Relaxed structures from a DFT study of PH2 adsorbed on Si-terminated MnP-type RhSi(011) (axes b < a < c)

They can include metastable forms and reference structures, such as a clean host or a free molecule. Learned potentials proposed many of the starting structures, and made any amorphous part.

A slab (H2PRh48Si48), relaxed in rev-vdW-DF2 with the first 48 atoms held:
99
Lattice="13.2151 0 0 -5.5688 11.9845 0 0 0 22.5" pbc="T T F"
Si 12.645 1.027 6
Si 5.431 1.414 6
Si 7.949 4.023 6
Si 0.735 4.41 6
Si 3.253 7.019 6
Si 9.255 7.406 6
Si -1.443 10.016 6
Si 4.559 10.403 6
Rh 10.353 0.718 6.726
Rh 1.421 2.201 6.726
Rh 5.657 3.714 6.726
Rh 9.94 5.197 6.726
Rh 0.961 6.71 6.726
Rh 5.244 8.194 6.726
Rh -3.735 9.707 6.726
Rh 0.548 11.19 6.726
Rh 3.475 0.243 6.992
Rh 7.711 1.756 6.992
Rh -1.221 3.239 6.992
Rh 3.015 4.752 6.992
Rh 7.298 6.235 6.992
Rh -1.681 7.748 6.992
Rh 2.602 9.231 6.992
Rh 6.838 10.744 6.992
Si 3.701 2.543 7.718
Si 9.702 2.93 7.718
Si -0.995 5.539 7.718
Si 5.006 5.926 7.718
Si 7.524 8.535 7.718
Si 0.31 8.922 7.718
Si 2.828 11.531 7.718
Si -4.386 11.918 7.718
Si 0.161 2.173 8.795
Si 6.162 2.559 8.795
Si 8.68 5.169 8.795
Si 1.466 5.556 8.795
Si 3.984 8.165 8.795
Si -3.23 8.552 8.795
Si -0.712 11.161 8.795
Si 5.289 11.548 8.795
Rh 6.848 0.35 9.521
Rh 11.084 1.863 9.521
Rh 2.152 3.346 9.521
Rh 6.388 4.859 9.521
Rh -2.544 6.343 9.521
Rh 1.692 7.856 9.521
Rh 5.975 9.339 9.521
Rh -3.004 10.852 9.521
Rh 4.221 1.397 9.742
Rh 8.446 2.928 9.743
Rh -0.475 4.391 9.727
Rh 3.75 5.918 9.738
Rh 3.349 10.381 9.733
Rh 7.574 11.908 9.729
Rh 8.048 7.401 9.758
Rh -0.953 8.895 9.788
Si 9.125 0.708 10.481
Si 1.931 1.086 10.491
Si 4.429 3.709 10.488
Si 10.459 4.068 10.47
Si -0.251 6.687 10.48
Si 5.753 7.072 10.507
Si 8.261 9.699 10.489
Si 1.071 10.075 10.482
Si 9.419 6.438 11.602
Si -2.374 9.827 11.628
Si 5.619 0.482 11.668
Si 11.714 0.782 11.657
Si 0.929 3.479 11.66
Si 7.001 3.81 11.665
Si 2.324 6.808 11.662
Si 4.755 9.449 11.662
Rh 3.318 0.175 12.297
Rh 7.718 1.594 12.27
Rh -1.368 3.149 12.257
Rh 3.013 4.601 12.278
Rh 7.142 6.167 12.309
Rh 2.456 9.169 12.282
Rh 6.86 10.556 12.252
Rh -1.759 7.607 12.428
Rh 0.721 1.178 12.509
Rh 5.013 2.656 12.511
Rh 9.243 4.167 12.492
Rh 0.302 5.665 12.513
Rh 4.547 7.171 12.532
Rh -0.151 10.158 12.488
Rh 4.15 11.625 12.499
Rh 8.855 8.62 12.663
Si 9.948 1.942 13.039
Si 2.713 2.363 13.046
Si -1.966 5.287 13.022
Si 1.841 11.348 13.037
Si 5.245 4.954 13.075
Si 0.577 7.958 13.062
Si 6.532 8.35 13.094
Si -4.158 10.972 13.061
P -3.029 7.866 14.376
H 9.937 6.665 15.107
H -2.382 8.643 15.378

A slab (H2PRh48Si48), relaxed in rev-vdW-DF2 with the first 48 atoms held:
99
Lattice="13.2151 0 0 -5.5688 11.9845 0 0 0 22.5" pbc="T T F"
Si 12.645 1.027 6
Si 5.431 1.414 6
Si 7.949 4.023 6
Si 0.735 4.41 6
Si 3.253 7.019 6
Si 9.255 7.406 6
Si -1.443 10.016 6
Si 4.559 10.403 6
Rh 10.353 0.718 6.726
Rh 1.421 2.201 6.726
Rh 5.657 3.714 6.726
Rh 9.94 5.197 6.726
Rh 0.961 6.71 6.726
Rh 5.244 8.194 6.726
Rh -3.735 9.707 6.726
Rh 0.548 11.19 6.726
Rh 3.475 0.243 6.992
Rh 7.711 1.756 6.992
Rh -1.221 3.239 6.992
Rh 3.015 4.752 6.992
Rh 7.298 6.235 6.992
Rh -1.681 7.748 6.992
Rh 2.602 9.231 6.992
Rh 6.838 10.744 6.992
Si 3.701 2.543 7.718
Si 9.702 2.93 7.718
Si -0.995 5.539 7.718
Si 5.006 5.926 7.718
Si 7.524 8.535 7.718
Si 0.31 8.922 7.718
Si 2.828 11.531 7.718
Si -4.386 11.918 7.718
Si 0.161 2.173 8.795
Si 6.162 2.559 8.795
Si 8.68 5.169 8.795
Si 1.466 5.556 8.795
Si 3.984 8.165 8.795
Si -3.23 8.552 8.795
Si -0.712 11.161 8.795
Si 5.289 11.548 8.795
Rh 6.848 0.35 9.521
Rh 11.084 1.863 9.521
Rh 2.152 3.346 9.521
Rh 6.388 4.859 9.521
Rh -2.544 6.343 9.521
Rh 1.692 7.856 9.521
Rh 5.975 9.339 9.521
Rh -3.004 10.852 9.521
Rh 4.221 1.392 9.731
Rh 8.441 2.921 9.732
Rh -0.473 4.391 9.733
Rh 3.748 5.915 9.733
Rh -0.954 8.909 9.726
Rh 3.348 10.382 9.732
Rh 7.568 11.921 9.72
Rh 8.074 7.422 9.797
Si 9.123 0.706 10.476
Si 1.934 1.079 10.49
Si 4.426 3.702 10.482
Si 10.45 4.068 10.478
Si -0.266 6.698 10.48
Si 5.757 7.068 10.501
Si 8.255 9.741 10.476
Si 1.05 10.071 10.476
Si -2.427 9.8 11.645
Si 5.602 0.457 11.663
Si 11.703 0.767 11.659
Si 0.921 3.446 11.666
Si 7 3.787 11.668
Si 9.423 6.378 11.661
Si 2.311 6.778 11.662
Si 4.74 9.433 11.662
Rh -1.697 7.552 12.246
Rh 6.851 10.538 12.236
Rh 3.307 0.163 12.27
Rh 7.707 1.568 12.256
Rh -1.382 3.144 12.253
Rh 3.007 4.567 12.264
Rh 7.114 6.129 12.311
Rh 2.429 9.151 12.254
Rh 0.702 1.158 12.495
Rh 5.005 2.628 12.496
Rh 9.233 4.132 12.506
Rh 0.315 5.626 12.501
Rh 4.528 7.154 12.509
Rh 8.836 8.512 12.462
Rh -0.178 10.146 12.492
Rh 4.136 11.605 12.488
Si 9.939 1.92 13.04
Si -1.974 5.306 13.045
Si 0.53 7.938 13.023
Si 1.824 11.323 13.035
Si 2.704 2.327 13.061
Si 5.228 4.926 13.058
Si 6.522 8.334 13.076
Si -4.169 10.975 13.205
P -3.838 9.261 14.631
H -2.579 9.165 15.285
H 8.463 9.149 15.714

A slab (H2PRh48Si48), relaxed in rev-vdW-DF2 with the first 48 atoms held:
99
Lattice="13.2151 0 0 -5.5688 11.9845 0 0 0 22.5" pbc="T T F"
Si 12.645 1.027 6
Si 5.431 1.414 6
Si 7.949 4.023 6
Si 0.735 4.41 6
Si 3.253 7.019 6
Si 9.255 7.406 6
Si -1.443 10.016 6
Si 4.559 10.403 6
Rh 10.353 0.718 6.726
Rh 1.421 2.201 6.726
Rh 5.657 3.714 6.726
Rh 9.94 5.197 6.726
Rh 0.961 6.71 6.726
Rh 5.244 8.194 6.726
Rh -3.735 9.707 6.726
Rh 0.548 11.19 6.726
Rh 3.475 0.243 6.992
Rh 7.711 1.756 6.992
Rh -1.221 3.239 6.992
Rh 3.015 4.752 6.992
Rh 7.298 6.235 6.992
Rh -1.681 7.748 6.992
Rh 2.602 9.231 6.992
Rh 6.838 10.744 6.992
Si 3.701 2.543 7.718
Si 9.702 2.93 7.718
Si -0.995 5.539 7.718
Si 5.006 5.926 7.718
Si 7.524 8.535 7.718
Si 0.31 8.922 7.718
Si 2.828 11.531 7.718
Si -4.386 11.918 7.718
Si 0.161 2.173 8.795
Si 6.162 2.559 8.795
Si 8.68 5.169 8.795
Si 1.466 5.556 8.795
Si 3.984 8.165 8.795
Si -3.23 8.552 8.795
Si -0.712 11.161 8.795
Si 5.289 11.548 8.795
Rh 6.848 0.35 9.521
Rh 11.084 1.863 9.521
Rh 2.152 3.346 9.521
Rh 6.388 4.859 9.521
Rh -2.544 6.343 9.521
Rh 1.692 7.856 9.521
Rh 5.975 9.339 9.521
Rh -3.004 10.852 9.521
Rh 4.223 1.397 9.738
Rh 8.448 2.927 9.742
Rh -0.472 4.386 9.725
Rh 3.746 5.915 9.735
Rh 8.049 7.391 9.738
Rh 3.351 10.382 9.731
Rh 7.571 11.908 9.735
Rh -0.951 8.905 9.771
Si 9.129 0.708 10.486
Si 1.933 1.084 10.489
Si 4.424 3.706 10.485
Si 10.473 4.064 10.486
Si -0.263 6.686 10.479
Si 5.753 7.076 10.478
Si 8.255 9.698 10.48
Si 1.071 10.071 10.475
Si 9.45 6.401 11.615
Si -2.376 9.826 11.638
Si 5.622 0.476 11.668
Si 11.713 0.791 11.668
Si 0.913 3.469 11.666
Si 7.003 3.785 11.662
Si 2.31 6.786 11.66
Si 4.753 9.451 11.662
Rh 3.327 0.176 12.287
Rh 7.719 1.58 12.274
Rh -1.377 3.138 12.291
Rh 3.005 4.587 12.269
Rh 7.148 6.158 12.256
Rh -1.756 7.608 12.303
Rh 2.453 9.15 12.265
Rh 6.855 10.559 12.265
Rh 0.727 1.165 12.509
Rh 5.011 2.649 12.507
Rh 9.236 4.15 12.469
Rh 0.274 5.644 12.496
Rh 4.546 7.159 12.498
Rh 8.857 8.626 12.512
Rh -0.146 10.146 12.485
Rh 4.151 11.62 12.503
Si 2.708 2.356 13.048
Si 5.244 4.951 13.046
Si 0.572 7.932 13.048
Si 6.547 8.331 13.036
Si 1.844 11.331 13.032
Si 9.946 1.936 13.064
Si -4.144 10.946 13.055
Si -1.983 5.24 13.244
P -2.452 7.075 14.469
H 9.455 7.234 15.005
H -1.621 7.466 15.553

A slab (H2PRh48Si48), relaxed in rev-vdW-DF2 with the first 48 atoms held:
99
Lattice="13.2151 0 0 -5.5688 11.9845 0 0 0 22.5" pbc="T T F"
Si 12.645 1.027 6
Si 5.431 1.414 6
Si 7.949 4.023 6
Si 0.735 4.41 6
Si 3.253 7.019 6
Si 9.255 7.406 6
Si -1.443 10.016 6
Si 4.559 10.403 6
Rh 10.353 0.718 6.726
Rh 1.421 2.201 6.726
Rh 5.657 3.714 6.726
Rh 9.94 5.197 6.726
Rh 0.961 6.71 6.726
Rh 5.244 8.194 6.726
Rh -3.735 9.707 6.726
Rh 0.548 11.19 6.726
Rh 3.475 0.243 6.992
Rh 7.711 1.756 6.992
Rh -1.221 3.239 6.992
Rh 3.015 4.752 6.992
Rh 7.298 6.235 6.992
Rh -1.681 7.748 6.992
Rh 2.602 9.231 6.992
Rh 6.838 10.744 6.992
Si 3.701 2.543 7.718
Si 9.702 2.93 7.718
Si -0.995 5.539 7.718
Si 5.006 5.926 7.718
Si 7.524 8.535 7.718
Si 0.31 8.922 7.718
Si 2.828 11.531 7.718
Si -4.386 11.918 7.718
Si 0.161 2.173 8.795
Si 6.162 2.559 8.795
Si 8.68 5.169 8.795
Si 1.466 5.556 8.795
Si 3.984 8.165 8.795
Si -3.23 8.552 8.795
Si -0.712 11.161 8.795
Si 5.289 11.548 8.795
Rh 6.848 0.35 9.521
Rh 11.084 1.863 9.521
Rh 2.152 3.346 9.521
Rh 6.388 4.859 9.521
Rh -2.544 6.343 9.521
Rh 1.692 7.856 9.521
Rh 5.975 9.339 9.521
Rh -3.004 10.852 9.521
Rh 4.224 1.395 9.731
Rh 8.438 2.921 9.723
Rh -0.472 4.39 9.712
Rh 3.745 5.917 9.731
Rh 8.048 7.387 9.732
Rh -0.95 8.911 9.731
Rh 3.352 10.384 9.728
Rh 7.565 11.915 9.728
Si 9.13 0.721 10.483
Si 1.926 1.085 10.479
Si 4.426 3.705 10.48
Si 10.45 4.075 10.472
Si -0.268 6.696 10.484
Si 5.753 7.073 10.482
Si 8.25 9.701 10.475
Si 1.055 10.075 10.488
Si 5.624 0.467 11.669
Si 11.653 0.829 11.712
Si 0.92 3.47 11.656
Si 7.01 3.783 11.662
Si 9.444 6.446 11.676
Si 2.313 6.791 11.667
Si 4.739 9.445 11.659
Si -2.376 9.781 11.666
Rh 7.723 1.572 12.236
Rh -1.371 3.183 12.208
Rh 6.833 10.576 12.245
Rh 3.313 0.173 12.253
Rh 3.018 4.58 12.262
Rh 7.14 6.16 12.258
Rh -1.685 7.565 12.26
Rh 2.436 9.159 12.26
Rh 0.707 1.173 12.491
Rh 5.016 2.642 12.498
Rh 9.229 4.136 12.468
Rh 0.322 5.644 12.506
Rh 4.543 7.162 12.503
Rh 8.838 8.636 12.492
Rh -0.155 10.166 12.508
Rh 4.138 11.61 12.456
Si 2.705 2.346 13.038
Si 5.245 4.947 13.041
Si 0.541 7.947 13.044
Si 6.54 8.344 13.036
Si -4.157 10.947 13.026
Si -1.987 5.308 13.058
Si 1.851 11.347 13.068
Si 9.943 1.943 13.287
P 10.434 1.731 15.495
H 10.135 3.095 15.818
H 9.145 1.251 15.892
